Relaxed point defects in KNbN2 (Pbca)

Each is one defect in a periodic cell, named by the atoms that it adds and removes. Nearby atoms may have rearranged, and its site needn't be the most stable one. Unless it was free, the lattice is the bulk crystal's, which may come from another functional.

One interstitial He atom (HeK32N64Nb32), relaxed in r2SCAN with the lattice free:
129
Lattice="11.7836 -0.0048 0.0146 -0.0049 11.8742 0.0036 -17.6553 0.0121 16.5697" pbc="T T T"
N 8.607 2.382 0.042
N 2.729 2.398 0.109
N 0.657 8.644 0.571
N 6.545 8.736 0.57
K 1.48 5.97 0.972
K 7.344 6.005 0.965
Nb 10.544 8.719 0.995
Nb 4.653 8.755 1.017
Nb 4.323 2.825 1.125
Nb 10.188 2.788 1.092
K 1.507 11.872 1.1
K 7.395 11.863 1.087
N 4.104 6.998 1.603
N 9.997 6.972 1.587
N -0.908 1.138 1.8
N 5.014 1.161 1.832
N -1.584 9.989 2.406
N 4.328 9.994 2.463
N -1.974 4.002 2.551
N 3.907 4.009 2.599
K 1.231 2.932 3.037
K 7.147 2.95 3.061
Nb -1.48 5.803 3.074
Nb 4.405 5.813 3.103
K 7.748 8.703 3.15
K 1.859 8.671 3.152
Nb -1.533 11.766 3.157
Nb 4.372 11.781 3.182
N 0.385 5.876 3.589
N 6.275 5.914 3.59
N -3.306 0.432 3.705
N 2.59 0.425 3.719
N -2.57 6.419 4.552
N 3.309 6.361 4.605
N -0.373 11.786 4.707
N 5.509 11.802 4.743
K -1.792 2.738 5.142
K 3.982 2.729 5.117
Nb -4.337 5.871 5.111
Nb 1.525 5.826 5.152
Nb -4.402 11.745 5.21
Nb 1.497 11.712 5.216
K -1.212 8.87 5.254
K 4.668 8.877 5.28
N -3.89 9.948 5.723
N 1.991 9.915 5.745
N -4.232 4.058 5.756
N 1.534 4.04 5.887
N -4.954 7.084 6.506
N 0.906 7.067 6.51
N 1.807 1.028 6.704
N -4.115 1.071 6.698
Nb -4.645 2.859 7.206
K -7.358 5.898 7.189
K -1.52 5.937 7.21
Nb 1.628 8.712 7.226
Nb -4.28 8.761 7.205
K -1.465 0.01 7.323
Nb 1.241 2.764 7.321
K -7.292 0.07 7.376
N -6.56 2.908 7.549
N -0.648 2.669 7.782
N -8.544 8.285 8.202
N -2.67 8.352 8.201
N -5.631 9.558 8.348
N 0.304 9.48 8.412
N -3.625 3.326 8.786
N 2.315 3.153 8.888
Nb -7.542 3.12 9.198
Nb -1.761 3.177 9.288
K 1.529 5.886 9.267
K -4.439 5.98 9.284
K -4.427 0.106 9.397
Nb -7.191 9.034 9.375
Nb -1.33 9.098 9.38
K 1.523 11.86 9.379
N -1.137 4.909 9.874
N -7.019 4.811 9.958
N -2.012 10.771 10.071
N -7.941 10.594 10.231
N -7.014 1.685 10.378
N -1.593 1.943 10.776
N -6.679 7.793 10.776
N -1.002 7.911 10.88
K -10.107 8.967 11.325
Nb -7.257 0.092 11.421
Nb -1.437 0.135 11.446
K -10.92 3.19 11.388
K -4.785 3.21 11.41
Nb -7.297 6.071 11.393
Nb -1.452 6.092 11.374
K -4.109 8.981 11.35
He -8.628 3.298 11.868
N -3.31 5.967 11.895
N -9.178 6.145 11.859
N -11.396 11.604 11.932
N -5.524 11.416 12.074
N -12.114 5.513 12.825
N -8.446 0.37 12.934
N -6.24 5.526 12.931
N -2.544 11.821 13.026
Nb -10.344 6.069 13.396
K -6.939 9.097 13.379
K -12.88 9.183 13.445
Nb -4.397 0.136 13.531
Nb -10.31 0.264 13.45
K -13.544 3.055 13.527
Nb -4.449 6.06 13.452
K -7.457 2.995 13.874
N -4.796 1.975 14.02
N -10.937 1.985 14.065
N -4.461 7.87 14.133
N -10.451 7.835 14.16
N -9.717 4.817 14.748
N -15.597 4.853 14.819
N -10.531 10.867 14.905
N -4.754 10.866 15.047
Nb -16.258 3.17 15.506
Nb -10.434 3.187 15.502
K -13.18 6.014 15.48
K -7.331 5.985 15.511
K -13.192 0.029 15.611
Nb -15.95 9.117 15.579
Nb -10.053 9.114 15.551
K -7.4 11.822 15.602
N -8.153 9.123 15.971
N -14.062 9.208 16.024
N -6.115 3.54 16.489
N -11.98 3.648 16.57
